Relaxed structures: P4/mmm FeNi(101) on P63/mmc Mg(0001)

6 cells of FeNi(101) on 7 of Mg(0001), with [1-3-1] along [5-4-10]; the film is strained by −3.9% and −4.0% in the plane and +4.4% along its normal. The learned potential PET-MAD placed the film on the substrate, for up to three pairs of terminations. DFT then relaxed up to 6 Å on each side of the interface, with the rest of the substrate held and the rest of the film rigid, and the same atoms of each slab alone.

The interface (36 Fe, 35 Mg and 36 Ni atoms), relaxed in r2SCAN+rVV10:
107
Lattice="-1.5709 8.1625 0 -6.2835 -5.4417 0 0 0 38.4" pbc="T T F"
Mg -6.283 -1.814 7.513
Mg -3.142 -1.814 7.513
Mg -4.713 0.907 7.513
Mg -1.571 0.907 7.513
Mg -6.283 3.628 7.513
Mg -3.142 3.628 7.513
Mg -1.571 6.349 7.513
Mg -6.282 -3.629 10.13
Mg -4.711 -0.908 10.13
Mg -1.57 -0.908 10.13
Mg -6.282 1.813 10.13
Mg -3.14 1.813 10.13
Mg -4.711 4.534 10.13
Mg -1.57 4.534 10.13
Mg -6.284 -1.814 12.726
Mg -3.142 -1.814 12.726
Mg -4.713 0.907 12.726
Mg -1.571 0.907 12.726
Mg -6.284 3.628 12.726
Mg -3.142 3.628 12.726
Mg -1.571 6.349 12.726
Mg -6.29 -3.61 15.295
Mg -4.723 -0.9 15.296
Mg -1.573 -0.906 15.298
Mg -6.3 1.831 15.306
Mg -3.148 1.817 15.28
Mg -4.721 4.539 15.321
Mg -1.577 4.542 15.315
Mg -4.702 0.921 17.847
Mg -6.254 -1.815 17.923
Mg -3.125 -1.764 17.913
Mg -1.572 0.884 17.869
Mg -3.159 3.554 17.931
Mg -6.285 3.657 17.94
Mg -1.537 6.309 17.958
Ni -3.794 1.825 20.144
Fe -6.209 -5.017 20.214
Ni -5.377 -2.762 20.176
Ni -6.997 -0.874 20.189
Fe -4.636 -0.492 20.2
Ni -2.29 -0.043 20.18
Fe -6.186 1.376 20.197
Fe -1.461 2.28 20.225
Ni -5.348 3.615 20.306
Fe -3.052 -2.304 20.444
Fe -3.02 4.1 20.449
Ni -2.3 6.35 20.35
Fe -5.12 -4.073 22.334
Fe -6.698 -2.256 22.3
Ni -5.906 0.011 22.293
Fe -3.551 0.453 22.291
Ni -1.195 0.908 22.293
Ni -7.46 1.831 22.326
Fe -5.105 2.265 22.329
Ni -4.356 -1.808 22.36
Fe -1.976 -1.343 22.409
Ni -2.763 2.707 22.366
Ni -4.339 4.531 22.442
Fe -1.965 5.006 22.407
Ni -6.448 -3.651 24.413
Fe -5.673 -1.38 24.42
Ni -3.312 -0.927 24.438
Fe -0.941 -0.473 24.427
Fe -7.227 0.437 24.428
Ni -4.875 0.881 24.416
Fe -2.519 1.326 24.422
Ni -6.439 2.702 24.427
Ni -1.731 3.6 24.439
Fe -4.096 -3.191 24.459
Fe -4.085 3.145 24.46
Ni -3.301 5.422 24.469
Fe -6.189 -5.029 26.519
Ni -5.403 -2.762 26.519
Fe -3.047 -2.308 26.519
Ni -6.974 -0.948 26.519
Fe -4.618 -0.495 26.519
Ni -2.262 -0.041 26.519
Fe -6.189 1.319 26.519
Ni -3.832 1.773 26.519
Fe -1.476 2.226 26.519
Ni -5.403 3.587 26.519
Fe -3.047 4.04 26.519
Ni -2.262 6.308 26.519
Fe -5.143 -4.123 28.648
Fe -6.713 -2.309 28.648
Ni -4.357 -1.856 28.648
Fe -2.001 -1.403 28.648
Ni -5.928 -0.042 28.648
Fe -3.572 0.411 28.648
Ni -1.216 0.865 28.648
Ni -7.499 1.772 28.648
Fe -5.143 2.225 28.648
Ni -2.786 2.679 28.648
Ni -4.357 4.493 28.648
Fe -2.001 4.946 28.648
Ni -6.453 -3.671 30.777
Fe -4.097 -3.217 30.777
Fe -5.668 -1.404 30.777
Ni -3.311 -0.95 30.777
Fe -0.955 -0.497 30.777
Fe -7.238 0.41 30.777
Ni -4.882 0.864 30.777
Fe -2.526 1.317 30.777
Ni -6.453 2.678 30.777
Fe -4.097 3.131 30.777
Ni -1.74 3.585 30.777
Ni -3.311 5.399 30.777

The strained slab of P4/mmm FeNi(101) alone (36 Fe and 36 Ni atoms), relaxed in r2SCAN+rVV10:
72
Lattice="-1.5709 8.1625 0 -6.2835 -5.4417 0 0 0 24" pbc="T T F"
Fe -6.283 -5.053 6.738
Fe -3.142 -2.332 6.738
Fe -4.713 -0.518 6.738
Fe -6.283 1.296 6.738
Fe -1.571 2.202 6.738
Fe -3.142 4.016 6.738
Ni -5.493 -2.781 6.891
Ni -7.064 -0.967 6.891
Ni -2.352 -0.06 6.891
Ni -3.922 1.753 6.891
Ni -5.493 3.567 6.891
Ni -2.352 6.288 6.891
Ni -4.324 -1.77 8.845
Ni -5.895 0.044 8.845
Ni -1.182 0.951 8.845
Ni -7.466 1.858 8.845
Ni -2.753 2.765 8.845
Ni -4.324 4.579 8.845
Fe -5.115 -4.046 8.946
Fe -6.686 -2.232 8.946
Fe -1.973 -1.325 8.946
Fe -3.544 0.489 8.946
Fe -5.115 2.303 8.946
Fe -1.973 5.024 8.946
Ni -6.418 -3.604 10.989
Fe -4.055 -3.144 10.986
Fe -5.626 -1.33 10.986
Ni -3.276 -0.883 10.989
Fe -0.913 -0.423 10.986
Fe -7.197 0.484 10.986
Ni -4.847 0.931 10.989
Fe -2.484 1.39 10.986
Ni -6.418 2.744 10.989
Fe -4.055 3.204 10.986
Ni -1.705 3.651 10.989
Ni -3.276 5.465 10.989
Fe -6.181 -4.997 13.065
Ni -5.396 -2.73 13.065
Fe -3.039 -2.276 13.065
Ni -6.967 -0.916 13.065
Fe -4.61 -0.463 13.065
Ni -2.254 -0.009 13.065
Fe -6.181 1.351 13.065
Ni -3.825 1.805 13.065
Fe -1.469 2.258 13.065
Ni -5.396 3.619 13.065
Fe -3.039 4.072 13.065
Ni -2.254 6.34 13.065
Fe -5.135 -4.091 15.194
Fe -6.706 -2.277 15.194
Ni -4.35 -1.824 15.194
Fe -1.993 -1.371 15.194
Ni -5.921 -0.01 15.194
Fe -3.564 0.443 15.194
Ni -1.208 0.897 15.194
Ni -7.492 1.804 15.194
Fe -5.135 2.257 15.194
Ni -2.779 2.711 15.194
Ni -4.35 4.525 15.194
Fe -1.993 4.978 15.194
Ni -6.445 -3.639 17.323
Fe -4.089 -3.186 17.323
Fe -5.66 -1.372 17.323
Ni -3.304 -0.918 17.323
Fe -0.947 -0.465 17.323
Fe -7.231 0.442 17.323
Ni -4.875 0.896 17.323
Fe -2.518 1.349 17.323
Ni -6.445 2.71 17.323
Fe -4.089 3.163 17.323
Ni -1.733 3.617 17.323
Ni -3.304 5.43 17.323
